Relaxed structures from a DFT study of one Ti atom on free-standing monolayer h-BN with a 21.8° tilt boundary of pentagons and heptagons, with N-N bonds

They can include metastable forms and reference structures, such as a clean host or a free molecule. Learned potentials proposed many of the starting structures, and made any amorphous part.

A slab (B48N48Ti, net moment 4 μB), relaxed in r2SCAN+rVV10:
97
Lattice="13.253 0 0 0 19.338 0 0 0 14" pbc="T T F"
N 2.385 8.495 5.102
N 8.989 8.498 5.088
B 0.986 8.844 5.129
B 9.823 9.673 5.129
B 0.986 10.502 5.127
N 8.989 10.848 5.086
N 2.385 10.851 5.099
B 7.592 8.842 5.172
B 3.215 9.673 5.17
B 7.592 10.504 5.171
N 11.27 9.673 5.322
N 13.235 7.88 5.416
B 11.82 8.259 5.439
N 4.652 9.673 5.407
B 11.82 11.088 5.437
N 13.235 11.467 5.413
B 2.865 7.248 5.537
B 9.477 7.239 5.471
N 6.602 7.87 5.485
B 5.197 8.26 5.534
B 5.197 11.087 5.532
N 6.602 11.476 5.482
B 2.865 12.099 5.532
B 9.477 12.107 5.468
N 10.909 7.107 5.603
N 10.909 12.24 5.599
N 8.504 6.207 5.745
B 0.468 6.529 5.708
B 7.085 6.509 5.746
N 4.29 7.113 5.719
N 4.29 12.234 5.715
B 0.468 12.818 5.703
B 7.085 12.838 5.742
N 8.504 13.14 5.741
N 1.889 6.221 5.801
N 1.889 13.127 5.795
B 11.37 5.763 5.889
B 11.37 13.584 5.884
N 12.783 13.872 5.948
N 12.783 5.475 5.953
B 4.754 5.77 6.018
B 4.754 13.577 6.014
N 6.159 13.897 6.047
N 10.414 4.696 6.14
B 8.981 4.894 6.085
N 6.158 5.45 6.051
B 8.981 14.454 6.081
N 10.414 14.652 6.135
B 2.367 4.922 6.206
B 2.367 14.426 6.201
B 6.63 4.104 6.345
B 0.001 4.163 6.323
N 3.802 4.709 6.291
N 3.803 14.638 6.286
B 0.001 15.184 6.318
B 6.63 15.243 6.341
N 8.043 3.819 6.355
N 8.043 15.528 6.351
N 1.408 3.871 6.494
N 1.408 15.477 6.489
N 12.309 3.139 6.615
B 10.886 3.408 6.569
B 10.886 15.94 6.564
B 4.282 15.951 6.646
N 12.309 16.208 6.61
B 8.526 2.498 6.723
N 5.699 3.04 6.655
B 4.282 3.396 6.65
N 5.699 16.307 6.651
B 8.526 16.849 6.72
N 7.63 1.342 6.902
B 6.207 1.664 6.889
N 9.941 2.376 6.931
B 1.862 2.557 6.903
B 1.863 16.79 6.899
N 9.941 16.971 6.927
B 6.207 17.683 6.887
N 7.63 18.004 6.9
N 3.295 2.408 7.004
N 3.295 16.939 7
B 8.254 0.004 7.142
N 5.165 0.719 7.143
N 5.165 18.628 7.142
B 3.788 1.112 7.234
N 0.907 1.431 7.182
N 0.908 17.915 7.179
B 3.788 18.234 7.233
B 1.49 0.004 7.337
B 12.749 1.931 7.269
B 12.749 17.415 7.265
N 2.922 0.004 7.408
N 9.637 0.004 7.61
B 10.451 1.211 7.601
B 10.451 18.135 7.598
N 11.803 1.257 8.073
N 11.804 18.089 8.069
Ti 12.978 0.003 8.914

A slab (B48N48Ti, net moment 2 μB), relaxed in r2SCAN+rVV10:
97
Lattice="13.253 0 0 0 19.338 0 0 0 14" pbc="T T F"
Ti 0.09 18.437 5.033
N 2.933 0.008 6.737
N 9.555 0.005 6.787
B 10.414 18.23 6.846
B 3.79 1.115 6.905
B 3.789 18.242 6.91
N 11.812 18.628 6.852
B 1.519 0.02 6.953
N 5.165 0.722 6.982
N 11.789 0.724 7.027
B 10.414 1.106 6.995
N 5.163 18.631 6.987
B 8.16 0.002 7.077
N 9.93 16.944 7.12
N 0.965 1.383 7.229
B 6.18 1.683 7.248
N 3.3 2.404 7.163
N 3.298 16.95 7.165
B 12.802 17.635 7.24
B 6.179 17.662 7.218
N 0.959 17.979 7.217
N 7.593 17.98 7.217
N 7.591 1.357 7.277
B 12.814 1.695 7.262
N 9.925 2.381 7.289
B 1.876 2.533 7.334
B 1.88 16.814 7.326
B 8.501 16.821 7.302
B 8.498 2.514 7.408
N 5.686 16.287 7.423
N 5.687 3.059 7.455
N 12.312 3.056 7.509
B 4.273 3.406 7.473
B 4.273 15.943 7.459
B 10.894 15.938 7.47
N 12.304 16.282 7.492
B 10.9 3.395 7.56
N 8.031 15.492 7.614
N 8.029 3.848 7.693
N 1.405 3.86 7.653
B 6.616 4.128 7.725
B 13.247 4.132 7.739
B 6.617 15.216 7.676
B 13.244 15.213 7.73
N 1.402 15.494 7.652
N 3.793 4.72 7.816
N 3.791 14.631 7.802
N 10.415 14.63 7.812
N 10.418 4.71 7.879
B 2.358 4.925 7.892
B 8.982 4.914 7.937
B 2.357 14.426 7.886
B 8.98 14.424 7.867
N 6.149 5.471 8.013
N 12.776 5.47 8.036
B 4.743 13.566 8.045
N 6.149 13.876 7.977
N 12.774 13.876 8.02
B 4.743 5.783 8.065
B 11.37 5.779 8.105
B 11.368 13.567 8.07
N 1.877 13.121 8.246
N 8.502 13.118 8.225
N 1.878 6.232 8.251
N 8.503 6.226 8.273
B 0.457 6.529 8.305
B 7.082 6.526 8.303
B 0.457 12.82 8.297
B 7.081 12.82 8.266
N 4.28 7.124 8.361
N 10.906 7.121 8.391
N 4.279 12.228 8.351
N 10.905 12.228 8.365
B 2.853 7.256 8.529
B 9.477 7.253 8.55
B 5.189 8.267 8.543
B 5.188 11.083 8.532
B 2.853 12.096 8.523
B 9.476 12.096 8.517
N 6.598 7.881 8.584
N 13.226 7.883 8.593
B 11.816 8.267 8.562
B 11.815 11.083 8.552
N 6.597 11.469 8.562
N 13.225 11.469 8.588
N 4.641 9.676 8.67
N 11.266 9.676 8.686
B 0.97 8.846 8.905
B 7.593 8.847 8.898
B 3.2 9.676 8.9
B 9.824 9.677 8.905
B 0.97 10.506 8.903
B 7.593 10.506 8.887
N 2.369 8.501 8.962
N 8.991 8.502 8.967
N 2.369 10.853 8.959
N 8.991 10.853 8.95

A slab (B48N48Ti, net moment 2 μB), relaxed in r2SCAN+rVV10:
97
Lattice="13.253 0 0 0 19.338 0 0 0 14" pbc="T T F"
Ti 0.087 0.902 5.036
N 2.934 19.32 6.736
N 9.556 19.323 6.786
N 11.813 0.7 6.854
B 3.79 1.085 6.915
B 10.415 1.098 6.851
B 3.791 18.213 6.898
N 5.165 0.696 6.989
B 10.415 18.221 6.989
N 5.166 18.606 6.976
N 11.79 18.604 7.024
B 1.52 19.307 6.952
N 9.931 2.382 7.131
B 8.161 19.325 7.075
N 0.96 1.348 7.223
N 7.594 1.347 7.222
B 6.18 1.664 7.225
B 12.803 1.692 7.249
N 3.299 2.376 7.175
N 3.301 16.922 7.15
B 6.181 17.643 7.239
N 0.966 17.944 7.221
B 1.881 2.512 7.336
B 8.502 2.505 7.312
B 1.877 16.793 7.321
N 9.926 16.945 7.276
B 12.815 17.631 7.254
N 7.592 17.97 7.269
N 5.686 3.039 7.434
N 5.688 16.267 7.441
B 8.498 16.812 7.396
N 12.305 3.043 7.506
B 4.274 3.382 7.471
B 10.895 3.387 7.484
B 4.274 15.92 7.458
B 10.901 15.93 7.545
N 12.312 16.269 7.495
N 8.033 3.833 7.627
N 1.406 15.465 7.637
N 1.403 3.831 7.665
B 6.618 4.109 7.689
B 13.245 4.112 7.744
B 6.617 15.197 7.71
B 13.248 15.193 7.723
N 8.03 15.477 7.678
N 3.792 4.695 7.816
N 10.416 4.695 7.827
N 3.794 14.605 7.799
B 2.358 4.899 7.9
B 8.981 4.901 7.881
B 2.359 14.4 7.875
B 8.983 14.411 7.921
N 10.419 14.614 7.863
N 6.15 5.449 7.989
N 12.775 5.449 8.035
B 4.744 13.542 8.049
N 6.15 13.854 7.997
N 12.777 13.855 8.02
B 4.744 5.76 8.056
B 11.369 5.758 8.084
B 11.371 13.546 8.09
N 8.503 6.207 8.237
N 1.879 13.094 8.235
N 1.878 6.205 8.259
B 0.458 6.506 8.309
B 7.082 6.506 8.277
N 4.281 12.202 8.349
B 0.458 12.797 8.291
B 7.083 12.8 8.289
N 8.504 13.099 8.258
N 4.28 7.098 8.359
N 10.906 7.098 8.375
N 10.907 12.205 8.38
B 2.854 7.231 8.532
B 9.477 7.231 8.527
B 5.189 8.243 8.536
B 5.19 11.06 8.535
B 2.854 12.07 8.516
B 9.478 12.074 8.538
N 6.598 7.858 8.568
N 13.226 7.858 8.595
B 11.816 8.243 8.557
B 11.816 11.06 8.555
N 6.599 11.445 8.574
N 13.227 11.444 8.584
N 4.641 9.651 8.668
N 11.267 9.651 8.685
B 0.971 8.822 8.906
B 7.594 8.822 8.889
B 3.201 9.652 8.898
B 9.825 9.651 8.904
B 0.972 10.482 8.899
B 7.594 10.481 8.892
N 2.37 8.476 8.964
N 8.992 8.475 8.956
N 2.37 10.827 8.954
N 8.992 10.826 8.959

A slab (B48N48Ti, net moment 2 μB), relaxed in r2SCAN+rVV10:
97
Lattice="13.253 0 0 0 19.338 0 0 0 14" pbc="T T F"
N 2.373 8.511 5.024
N 8.995 8.511 5.02
B 0.974 8.855 5.087
B 7.597 8.856 5.094
B 3.204 9.685 5.103
B 9.827 9.686 5.099
B 0.974 10.515 5.113
B 7.596 10.515 5.129
N 2.372 10.862 5.063
N 8.994 10.862 5.072
N 4.644 9.683 5.333
N 11.27 9.683 5.318
B 2.856 7.261 5.444
B 9.481 7.258 5.423
N 6.602 7.887 5.396
N 13.229 7.888 5.386
B 5.192 8.273 5.443
B 11.819 8.272 5.424
N 13.228 11.474 5.439
B 5.191 11.089 5.488
B 11.818 11.089 5.47
N 6.601 11.474 5.464
B 2.856 12.1 5.511
B 9.479 12.1 5.517
N 4.283 7.127 5.611
N 10.909 7.124 5.581
N 1.882 6.234 5.712
N 8.507 6.229 5.69
B 0.461 6.532 5.662
B 7.085 6.529 5.665
N 4.283 12.231 5.683
N 10.908 12.231 5.67
B 0.46 12.823 5.742
B 7.084 12.823 5.772
N 1.881 13.123 5.797
N 8.505 13.12 5.817
N 12.779 5.472 5.926
B 4.747 5.785 5.9
B 11.374 5.781 5.858
B 8.985 4.916 6.023
N 6.152 5.473 5.95
B 4.746 13.568 5.996
B 11.371 13.569 5.972
N 12.778 13.878 6.024
N 3.797 4.721 6.144
N 10.422 4.712 6.08
B 2.361 4.926 6.069
N 6.152 13.878 6.064
B 6.62 4.13 6.239
B 13.25 4.133 6.224
B 2.361 14.428 6.158
B 8.983 14.426 6.177
N 3.795 14.632 6.242
N 10.419 14.631 6.234
N 8.033 3.849 6.27
N 1.409 3.862 6.31
B 13.247 15.214 6.312
B 10.903 3.397 6.403
B 6.621 15.218 6.363
N 1.405 15.496 6.391
N 8.035 15.494 6.427
N 5.691 3.062 6.513
N 12.315 3.059 6.458
B 4.277 3.409 6.492
N 12.307 16.284 6.546
B 1.879 2.537 6.639
B 8.501 2.517 6.562
B 4.276 15.946 6.579
B 10.897 15.941 6.57
N 5.689 16.29 6.612
N 7.595 1.361 6.707
B 6.183 1.688 6.733
B 12.817 1.7 6.718
N 9.928 2.385 6.678
B 1.883 16.818 6.706
B 8.504 16.825 6.73
N 0.968 1.388 6.757
N 3.304 2.409 6.808
B 12.806 17.64 6.782
B 6.182 17.668 6.803
N 0.963 17.984 6.802
N 7.596 17.985 6.801
B 8.163 0.009 6.923
N 9.933 16.95 6.913
N 3.301 16.956 6.868
B 1.523 0.029 7.046
N 5.169 0.729 7.011
N 11.792 0.731 6.961
B 10.417 1.113 6.988
N 5.167 18.639 7.024
B 3.794 1.123 7.082
B 3.792 18.25 7.107
N 9.558 0.016 7.211
B 10.418 18.239 7.169
N 11.815 18.637 7.156
N 2.937 0.019 7.264
Ti 0.084 18.457 8.98

A slab (B48N48Ti), relaxed in r2SCAN+rVV10:
97
Lattice="13.253 0 0 0 19.338 0 0 0 14" pbc="T T F"
Ti 12.976 0.001 5.086
N 11.8 1.253 5.93
N 11.8 18.085 5.927
N 9.633 0 6.391
B 10.447 1.207 6.402
B 10.447 18.131 6.399
N 2.918 0 6.594
B 1.487 0 6.664
B 12.745 1.926 6.734
B 12.745 17.411 6.73
B 3.785 1.108 6.769
N 0.904 1.426 6.82
N 0.904 17.911 6.818
B 3.785 18.229 6.767
B 8.251 -0.001 6.859
N 5.162 0.714 6.859
N 5.162 18.623 6.858
N 3.291 2.403 7
N 3.291 16.934 6.996
N 7.627 1.337 7.101
B 6.203 1.659 7.114
N 9.938 2.37 7.074
B 1.859 2.552 7.1
B 1.859 16.785 7.097
N 9.938 16.966 7.07
B 6.203 17.678 7.112
N 7.627 17.999 7.099
B 8.523 2.493 7.281
N 5.696 3.035 7.35
B 4.279 15.946 7.35
N 5.696 16.302 7.346
B 8.523 16.844 7.277
N 12.305 3.133 7.391
B 4.279 3.391 7.354
B 10.883 3.402 7.437
B 10.882 15.934 7.431
N 12.305 16.203 7.385
N 1.404 3.865 7.511
N 1.404 15.471 7.506
N 8.039 3.814 7.649
N 8.039 15.523 7.645
B 6.626 4.099 7.659
B 13.25 4.158 7.682
N 3.799 4.704 7.713
N 3.799 14.632 7.709
B 6.626 15.238 7.655
B 13.25 15.178 7.676
B 2.364 4.916 7.798
B 2.364 14.42 7.793
N 10.41 4.69 7.866
B 8.977 4.888 7.92
N 6.155 13.892 7.949
B 8.977 14.448 7.914
N 10.41 14.646 7.86
N 6.155 5.445 7.953
B 4.75 5.765 7.986
B 4.75 13.572 7.982
N 12.78 13.867 8.047
N 12.78 5.469 8.052
B 11.367 5.757 8.116
B 11.367 13.579 8.111
N 1.886 6.215 8.204
N 1.886 13.121 8.199
N 8.501 6.202 8.259
B 0.464 6.524 8.296
B 7.082 6.504 8.258
N 4.286 7.108 8.284
N 4.286 12.229 8.281
B 0.464 12.813 8.292
B 7.082 12.833 8.254
N 8.501 13.134 8.255
N 10.906 7.102 8.401
N 10.906 12.235 8.397
B 2.861 7.242 8.467
B 9.473 7.234 8.532
N 6.599 7.865 8.518
B 5.193 8.255 8.468
B 5.193 11.082 8.466
N 6.599 11.472 8.515
B 2.861 12.094 8.464
B 9.473 12.102 8.528
N 13.231 7.875 8.586
B 11.816 8.254 8.562
N 4.648 9.668 8.592
B 11.816 11.083 8.56
N 13.231 11.462 8.583
N 11.267 9.668 8.677
B 7.589 8.838 8.829
B 3.211 9.669 8.83
B 7.589 10.5 8.828
N 2.382 8.491 8.9
N 8.985 8.493 8.914
B 0.983 8.839 8.872
B 9.82 9.669 8.87
B 0.983 10.498 8.87
N 2.382 10.847 8.898
N 8.985 10.844 8.912
